Relaxed structures: R-3 Ba2BiSbO6(0001) on P-3m1 HfS2(0001)

2 cells of Ba2BiSbO6(0001) on 6 of HfS2(0001), with [2-1-10] along [1-100]; the film is strained by +3.6% and +3.6% in the plane and −2.9% along its normal. The learned potential PET-MAD placed the film on the substrate, for up to three pairs of terminations. DFT then relaxed up to 6 Å on each side of the interface, with the rest of the substrate held and the rest of the film rigid, and the same atoms of each slab alone.

The strained slab of R-3 Ba2BiSbO6(0001) alone (16 Ba, 8 Bi, 48 O and 8 Sb atoms), relaxed in r2SCAN+rVV10:
80
Lattice="0 6.287 0 -10.8895 0 0 0 0 32" pbc="T T F"
Bi -3.685 4.125 6.73
O -0.492 0.428 7.668
Ba -6.02 0.927 7.803
O -2.451 2.81 7.761
O -5.443 3.682 7.765
Ba -10.591 4.118 7.751
O -7.955 5.527 7.806
O -3.36 5.884 7.823
O -8.215 2.633 7.856
Sb -1.923 0.877 8.84
Sb -7.318 4.028 8.858
Ba -9.216 0.9 9.883
O -0.766 2.172 9.909
O -3.495 1.277 9.971
O -9.002 4.267 10.03
O -6.256 5.321 9.994
O -1.4 5.616 10.048
O -6.652 2.498 10.06
Ba -3.708 4.033 10.162
Bi -5.547 0.896 11.291
Bi -0.073 4.02 11.267
Ba -1.893 0.874 12.395
Ba -7.337 4.018 12.395
O -7.518 0.539 12.475
O -9.673 2.457 12.479
O -4.805 2.767 12.478
O -2.074 3.682 12.475
O -4.228 5.601 12.479
O -10.25 5.91 12.478
Sb -9.148 0.873 13.622
Sb -3.704 4.017 13.622
Ba -5.52 0.875 14.85
O -10.774 1.207 14.773
O -8.047 2.127 14.766
O -3.177 2.432 14.765
Ba -0.076 4.018 14.85
O -5.329 4.35 14.773
O -2.602 5.27 14.766
O -8.622 5.575 14.765
Bi -1.891 0.875 15.998
Bi -7.336 4.018 15.998
Ba -9.152 0.874 17.145
Ba -3.707 4.018 17.145
O -3.889 0.539 17.225
O -6.043 2.457 17.23
O -1.175 2.767 17.229
O -9.333 3.682 17.225
O -0.598 5.601 17.23
O -6.62 5.91 17.229
Sb -5.519 0.873 18.373
Sb -0.074 4.017 18.373
O -7.144 1.207 19.524
O -4.417 2.127 19.517
O -10.437 2.432 19.515
O -1.699 4.35 19.524
O -9.862 5.27 19.517
O -4.992 5.575 19.515
Ba -1.891 0.875 19.6
Ba -7.335 4.018 19.6
Bi -9.15 0.87 20.739
Bi -3.686 3.994 20.711
Ba -5.523 0.858 21.827
O -2.557 2.391 21.938
O -7.781 5.554 21.931
O -0.229 0.602 21.982
O -2.988 5.87 22.022
O -8.455 2.726 22.095
O -5.715 3.594 22.053
Ba -0.008 4 22.131
Sb -1.912 0.87 23.148
Sb -7.299 4.017 23.165
O -1.006 2.269 24.144
O -3.787 1.231 24.23
O -6.806 2.063 24.248
Ba -3.206 3.971 24.188
O -5.867 5.286 24.191
O -1.277 5.655 24.205
Ba -9.547 0.78 24.267
O -8.758 4.488 24.305
Bi -5.544 0.771 25.274
